Relaxed structures: Pm-3m LiTl(110) on P63/mmc Ru(10-11)

5 cells of LiTl(110) on 6 of Ru(10-11), with [1-1-2] along [1-210]; the film is strained by −1.7% and −3.6% in the plane and +1.5% along its normal. The learned potential PET-MAD placed the film on the substrate, for up to three pairs of terminations. DFT then relaxed up to 6 Å on each side of the interface, with the rest of the substrate held and the rest of the film rigid, and the same atoms of each slab alone.

The interface (25 Li, 72 Ru and 25 Tl atoms), relaxed in r2SCAN+rVV10:
122
Lattice="-8.0975 0 0 -2.6992 -9.7305 0 0 0 35.84" pbc="T T F"
Ru -8.099 -5.038 6.696
Ru -5.4 -5.038 6.696
Ru -2.7 -5.038 6.696
Ru -6.749 -0.173 6.696
Ru -4.05 -0.173 6.696
Ru -1.351 -0.173 6.696
Ru -9.447 -7.259 6.98
Ru -6.748 -7.259 6.98
Ru -4.049 -7.259 6.98
Ru -8.098 -2.393 6.98
Ru -5.398 -2.393 6.98
Ru -2.699 -2.393 6.98
Ru -8.1 -8.813 8.652
Ru -5.4 -8.813 8.652
Ru -2.701 -8.813 8.652
Ru -6.75 -3.947 8.652
Ru -4.051 -3.947 8.652
Ru -1.352 -3.947 8.652
Ru -8.098 -6.187 8.956
Ru -5.399 -6.187 8.956
Ru -2.7 -6.187 8.956
Ru -6.748 -1.321 8.956
Ru -4.049 -1.321 8.956
Ru -1.35 -1.321 8.956
Ru -9.448 -7.674 10.706
Ru -6.749 -7.674 10.706
Ru -4.049 -7.674 10.706
Ru -8.098 -2.808 10.706
Ru -5.399 -2.808 10.706
Ru -2.7 -2.808 10.706
Ru -9.448 -5.054 11.042
Ru -6.748 -5.054 11.042
Ru -4.049 -5.054 11.042
Ru -8.098 -0.189 11.042
Ru -5.399 -0.189 11.042
Ru -2.7 -0.189 11.042
Ru -8.101 -6.546 12.741
Ru -5.396 -6.549 12.742
Ru -2.703 -6.547 12.748
Ru -6.744 -1.687 12.742
Ru -4.05 -1.682 12.74
Ru -1.344 -1.686 12.74
Ru -9.457 -8.805 13.076
Ru -6.759 -8.803 13.071
Ru -4.052 -8.806 13.073
Ru -8.102 -3.943 13.077
Ru -5.392 -3.941 13.08
Ru -2.699 -3.94 13.075
Ru -9.455 -5.4 14.81
Ru -6.749 -5.402 14.808
Ru -4.042 -5.405 14.835
Ru -8.096 -0.534 14.819
Ru -5.397 -0.536 14.807
Ru -2.702 -0.538 14.785
Ru -8.133 -7.657 15.136
Ru -5.415 -7.658 15.138
Ru -2.714 -7.657 15.142
Ru -6.724 -2.798 15.141
Ru -4.041 -2.809 15.144
Ru -1.35 -2.798 15.145
Ru -9.44 -9.173 16.836
Ru -6.751 -9.172 16.78
Ru -4.064 -9.217 16.801
Ru -8.085 -4.286 16.78
Ru -5.392 -4.34 16.842
Ru -2.705 -4.311 16.863
Ru -6.81 -6.579 17.073
Ru -4.109 -6.584 17.125
Ru -9.494 -6.53 17.119
Ru -8.067 -1.697 17.089
Ru -5.373 -1.694 17.098
Ru -2.66 -1.638 17.084
Li -6.614 -3.342 19.008
Li -8.213 -7.752 19.091
Li -5.834 -9.461 19.248
Tl -3.012 -8.242 19.179
Tl -3.814 -2.935 19.199
Tl -8.854 -4.782 19.329
Li -3.228 -5.556 19.405
Li -1.086 -1.65 19.438
Tl -6.255 -0.661 19.448
Tl -5.801 -6.223 19.511
Li -2.093 -3.589 21.671
Li -4.76 -1.64 21.745
Li -10.152 -9.396 21.787
Tl -7.361 -8.477 21.787
Li -4.608 -7.487 21.756
Tl -1.933 -6.53 21.828
Li -7.405 -5.532 21.801
Tl -7.499 -2.613 21.803
Tl -4.754 -4.503 21.856
Tl -2.068 -0.649 21.896
Li -6.075 -9.421 24.28
Tl -3.376 -8.448 24.28
Li -8.774 -7.475 24.28
Tl -6.075 -6.502 24.28
Li -3.376 -5.529 24.28
Tl -8.774 -4.556 24.28
Li -6.075 -3.583 24.28
Tl -3.376 -2.61 24.28
Li -0.677 -1.637 24.28
Tl -6.075 -0.664 24.28
Li -10.127 -9.422 26.621
Li -4.729 -7.476 26.621
Li -7.428 -5.53 26.621
Li -2.03 -3.584 26.621
Li -4.729 -1.638 26.621
Tl -7.426 -8.448 26.807
Tl -2.028 -6.502 26.807
Tl -4.727 -4.555 26.807
Tl -7.426 -2.609 26.807
Tl -2.028 -0.663 26.807
Tl -3.38 -8.452 29.132
Tl -6.079 -6.506 29.132
Tl -8.778 -4.56 29.132
Tl -3.38 -2.613 29.132
Tl -6.079 -0.667 29.132
Li -6.082 -9.424 29.231
Li -8.781 -7.478 29.231
Li -3.382 -5.532 29.231
Li -6.082 -3.586 29.231
Li -0.683 -1.64 29.231

The strained slab of Pm-3m LiTl(110) alone (25 Li and 25 Tl atoms), relaxed in r2SCAN+rVV10:
50
Lattice="-8.0975 0 0 -2.6992 -9.7305 0 0 0 23.04" pbc="T T F"
Li -6.078 -9.436 6.52
Li -8.777 -7.49 6.52
Li -3.379 -5.544 6.521
Li -6.077 -3.598 6.525
Li -0.681 -1.651 6.518
Tl -3.379 -8.463 6.602
Tl -6.078 -6.517 6.605
Tl -8.777 -4.571 6.603
Tl -3.378 -2.625 6.605
Tl -6.078 -0.679 6.604
Tl -7.427 -8.461 8.952
Tl -2.028 -6.515 8.951
Tl -4.726 -4.57 8.954
Tl -7.428 -2.622 8.951
Tl -2.028 -0.676 8.952
Li -10.126 -9.434 9.166
Li -4.727 -7.49 9.165
Li -7.426 -5.542 9.166
Li -2.027 -3.595 9.166
Li -4.728 -1.65 9.165
Li -6.074 -9.432 11.528
Tl -3.374 -8.459 11.528
Li -8.773 -7.486 11.528
Tl -6.074 -6.513 11.528
Li -3.374 -5.54 11.528
Tl -8.773 -4.567 11.528
Li -6.074 -3.594 11.528
Tl -3.374 -2.621 11.528
Li -0.675 -1.648 11.528
Tl -6.074 -0.675 11.528
Li -10.126 -9.433 13.869
Li -4.728 -7.487 13.869
Li -7.427 -5.541 13.869
Li -2.029 -3.595 13.869
Li -4.728 -1.649 13.869
Tl -7.425 -8.458 14.055
Tl -2.027 -6.512 14.055
Tl -4.726 -4.566 14.055
Tl -7.425 -2.62 14.055
Tl -2.027 -0.674 14.055
Tl -3.378 -8.462 16.38
Tl -6.077 -6.516 16.38
Tl -8.777 -4.57 16.38
Tl -3.378 -2.624 16.38
Tl -6.077 -0.678 16.38
Li -6.08 -9.435 16.479
Li -8.779 -7.489 16.479
Li -3.381 -5.543 16.479
Li -6.08 -3.596 16.479
Li -0.682 -1.65 16.479
